Relaxed surfaces of CrMnB2 (Amm2)

Miller indices refer to the conventional cell with roughly a = 2.9 Å, b = 3.0 Å, c = 7.8 Å. A slab's termination, or an adsorbate's site, needn't be the most stable one. Unless it was free, the lattice is the bulk crystal's, which may come from another functional.

A (111) slab (24 B, 12 Cr and 12 Mn atoms), relaxed in r2SCAN with the first 16 atoms held:
48
Lattice="4.1429 0 0 2.0006 8.0454 0 0 0 25.0632" pbc="T T F"
B 2.153 0.417 11.159
B 5.225 4.44 11.159
Cr 1.071 2.283 11.311
Cr 4.143 6.306 11.311
Mn 3.139 3.885 11.739
Mn 2.068 7.908 11.739
B 3.115 1.724 11.895
B 2.044 5.747 11.895
B 2.153 2.519 13.168
B 5.225 6.542 13.168
Cr 2.142 0.362 13.32
Cr 5.214 4.385 13.32
Mn 4.21 1.964 13.748
Mn 3.139 5.987 13.748
B 3.115 3.826 13.905
B 2.044 7.849 13.905
B 0.991 0.252 7.173
B 4.063 4.275 7.173
Cr 4.093 2.141 7.395
Cr 3.021 6.164 7.395
B 1.983 1.558 7.739
Mn 2.031 3.752 7.708
B 5.055 5.581 7.739
Mn 5.102 7.774 7.708
B 1.111 2.345 9.14
B 4.183 6.367 9.14
Cr 1.06 0.182 9.324
Cr 4.131 4.205 9.324
Mn 3.13 1.789 9.711
Mn 2.059 5.812 9.711
B 2.048 3.655 9.883
B 5.12 7.678 9.883
B 3.223 0.588 15.188
B 2.152 4.61 15.188
Cr 2.148 2.455 15.335
Cr 5.22 6.478 15.335
Mn 1.15 0.029 15.722
Mn 4.222 4.052 15.722
B 4.17 1.908 15.924
B 3.098 5.931 15.924
Cr 3.222 0.518 17.3
B 3.259 2.713 17.317
Cr 2.151 4.541 17.3
B 2.188 6.736 17.317
Mn 1.173 2.098 17.748
Mn 4.245 6.121 17.748
B 4.239 4.003 17.891
B 3.168 8.025 17.891

A (001) slab (24 B, 12 Cr and 12 Mn atoms, net moment 10.5 μB), relaxed in r2SCAN with the first 16 atoms held:
48
Lattice="5.8157 0 0 0 5.9578 0 0 0 24.2279" pbc="T T F"
Cr 0 1.49 11.006
Cr 2.908 1.49 11.006
Cr 0 4.469 11.006
Cr 2.908 4.469 11.006
B 1.454 0 11.591
B 4.362 0 11.591
B 1.454 2.979 11.591
B 4.362 2.979 11.591
B 0 0 12.622
B 2.908 0 12.622
B 0 2.979 12.622
B 2.908 2.979 12.622
Mn 1.454 1.489 13.222
Mn 4.362 1.489 13.222
Mn 1.454 4.468 13.222
Mn 4.362 4.468 13.222
Cr 2.913 0 7.108
Cr 5.811 0 7.108
Cr 2.913 2.979 7.108
Cr 5.811 2.979 7.108
B 1.454 1.49 7.744
B 4.362 1.49 7.733
B 1.454 4.469 7.744
B 4.362 4.469 7.733
B 0.006 1.49 8.761
B 2.902 1.49 8.761
B 0.006 4.469 8.761
B 2.902 4.469 8.761
Mn 1.454 0 9.376
Mn 4.362 0 9.372
Mn 1.454 2.979 9.376
Mn 4.362 2.979 9.372
Cr 0 0 14.881
Cr 2.908 0 14.881
Cr 0 2.979 14.881
Cr 2.908 2.979 14.881
B 1.454 1.49 15.459
B 4.362 1.49 15.458
B 1.454 4.468 15.459
B 4.362 4.468 15.458
B 0 1.49 16.488
B 2.908 1.49 16.488
B 0 4.468 16.488
B 2.908 4.468 16.488
Mn 1.454 0 17.107
Mn 4.362 0 17.106
Mn 1.454 2.979 17.107
Mn 4.362 2.979 17.106

A (013) slab (24 B, 12 Cr and 12 Mn atoms), relaxed in r2SCAN with the first 16 atoms held:
48
Lattice="5.8157 0 0 0 5.9084 0 0 0 24.805" pbc="T T F"
B 1.454 1.594 11.038
B 4.362 1.594 11.038
Mn 1.454 5.308 11.297
Mn 4.362 5.308 11.297
Cr 0 3.103 11.57
Cr 2.908 3.103 11.57
B 0 0.919 11.818
B 2.908 0.919 11.818
B 1.454 3.846 12.987
B 4.362 3.846 12.987
Mn 1.454 1.653 13.246
Mn 4.362 1.653 13.246
Cr 0 5.356 13.519
Cr 2.908 5.356 13.519
B 0 3.172 13.767
B 2.908 3.172 13.767
B 1.454 3.056 7.214
B 4.362 3.056 7.214
Mn 1.454 0.801 7.357
Mn 4.362 0.801 7.357
B 0 2.364 7.688
B 2.908 2.364 7.688
Cr 0 4.49 7.734
Cr 2.908 4.49 7.734
B 1.454 5.262 9.095
B 4.362 5.262 9.095
Mn 1.454 3.051 9.381
Mn 4.362 3.051 9.381
Cr 0 0.87 9.611
Cr 2.908 0.87 9.611
B 0 4.584 9.877
B 2.908 4.584 9.877
B 1.454 0.196 14.922
B 4.362 0.196 14.922
Mn 1.454 3.891 15.228
Mn 4.362 3.891 15.228
Cr 0 1.692 15.451
Cr 2.908 1.692 15.451
B 0 5.437 15.717
B 2.908 5.437 15.717
Mn 1.454 0.231 17.143
Mn 4.362 0.231 17.143
B 1.454 2.398 17.109
B 4.362 2.398 17.109
Cr 0 3.845 17.272
Cr 2.908 3.845 17.272
B 0 1.742 17.61
B 2.908 1.742 17.61

A (113) slab (32 B, 16 Cr and 16 Mn atoms), relaxed in r2SCAN with the first 28 atoms held:
64
Lattice="5.9084 0 0 -1.4028 7.0013 0 0 0 26.1957" pbc="T T F"
B 2.322 2.308 10.584
B 4.575 5.809 10.584
B 2.996 0.667 10.746
B -0.659 4.167 10.746
Mn 0.803 0.81 10.961
Mn 3.056 4.311 10.961
Cr 0.85 3.256 11.997
Cr 3.103 6.756 11.997
B 4.575 3.394 12.203
B 0.919 6.894 12.203
B 5.249 1.752 12.365
B 1.594 5.252 12.365
Mn 3.056 1.896 12.58
Mn -0.6 5.396 12.58
Cr 0.85 0.84 13.616
Cr 3.103 4.341 13.616
B 4.575 0.978 13.822
B 0.919 4.479 13.822
B 1.594 2.837 13.984
B 3.846 6.338 13.984
Mn 5.308 2.981 14.199
Mn 1.653 6.481 14.199
Cr 3.103 1.925 15.235
Cr -0.552 5.426 15.235
B 0.919 2.063 15.441
B 3.172 5.564 15.441
B 1.594 0.421 15.603
B 3.846 3.922 15.603
Cr 2.241 3.49 7.138
Cr 4.494 6.99 7.138
B 3.664 0.15 7.403
B 0.008 3.65 7.403
B 0.669 2.092 7.533
B 2.922 5.593 7.533
Mn 4.484 2.09 7.811
Mn 0.828 5.59 7.811
Cr 2.26 1.084 8.691
Cr 4.513 4.585 8.691
B 0.087 1.223 8.977
B 2.34 4.724 8.977
B 2.997 3.082 9.117
B -0.659 6.582 9.117
Mn 0.8 3.229 9.4
Mn 3.053 6.73 9.4
Cr 4.507 2.161 10.392
Cr 0.851 5.662 10.392
Mn 5.312 0.564 15.806
Mn 1.656 4.065 15.806
Cr -0.554 2.987 16.805
Cr 1.699 6.488 16.805
B 3.17 3.154 17.046
B -0.485 6.655 17.046
B 3.84 1.486 17.2
B 0.185 4.986 17.2
Mn 1.701 1.637 17.541
Mn 3.954 5.138 17.541
Cr 5.332 0.616 18.326
Cr 1.676 4.117 18.326
B 3.303 0.654 18.691
B -0.352 4.154 18.691
B 0.198 2.535 18.793
B 2.45 6.036 18.793
Mn 3.91 2.765 19.051
Mn 0.255 6.266 19.051
